Relaxed crystal structures

BAs (P63mc), relaxed in r2SCAN+rVV10:
{"group": "P6_3mc", "cell": {"a": 3.359, "c": 5.564}, "sites": [["B", "2b", "1/3", "2/3", 0], ["As", "2b", "1/3", "2/3", 0.3741]]}

B2AsP (P3m1), relaxed in r2SCAN+rVV10:
{"group": "P3m1", "cell": {"a": 3.273, "c": 5.43}, "sites": [["B", "1b", "1/3", "2/3", 0], ["As", "1b", "1/3", "2/3", 0.3844], ["B", "1c", "2/3", "1/3", 0.5195], ["P", "1c", "2/3", "1/3", 0.8823]]}

B2AsP (R3m), relaxed in r2SCAN+rVV10:
{"group": "R3m", "cell": {"a": 3.28, "c": 48.661}, "sites": [["B", "3a", 0, 0, 0], ["P", "3a", 0, 0, 0.0405], ["B", "3a", 0, 0, 0.3871], ["P", "3a", 0, 0, 0.4274], ["B", "3a", 0, 0, 0.7739], ["P", "3a", 0, 0, 0.8143], ["B", "3a", 0, 0, 0.1606], ["As", "3a", 0, 0, 0.2036], ["B", "3a", 0, 0, 0.885], ["As", "3a", 0, 0, 0.9277], ["B", "3a", 0, 0, 0.2758], ["As", "3a", 0, 0, 0.3183]]}

B2AsP (P-4m2), relaxed in r2SCAN+rVV10:
{"group": "P-4m2", "cell": {"a": 3.288, "c": 4.654}, "sites": [["B", "2g", 0, 0.5, 0.2624], ["As", "1a", 0, 0, 0], ["P", "1c", 0.5, 0.5, 0.5]]}

BAs (P63mc), relaxed in r2SCAN+rVV10:
{"group": "P6_3mc", "cell": {"a": 3.367, "c": 11.073}, "sites": [["B", "2a", 0, 0, 0], ["As", "2a", 0, 0, 0.1862], ["B", "2b", "1/3", "2/3", 0.2487], ["As", "2b", "1/3", "2/3", 0.4372]]}

BAs (P63mc), relaxed in r2SCAN+rVV10:
{"group": "P6_3mc", "cell": {"a": 3.37, "c": 16.583}, "sites": [["B", "2a", 0, 0, 0], ["As", "2a", 0, 0, 0.1259], ["B", "2b", "1/3", "2/3", 0.1678], ["As", "2b", "1/3", "2/3", 0.2922], ["B", "2b", "1/3", "2/3", 0.8338], ["As", "2b", "1/3", "2/3", 0.9583]]}
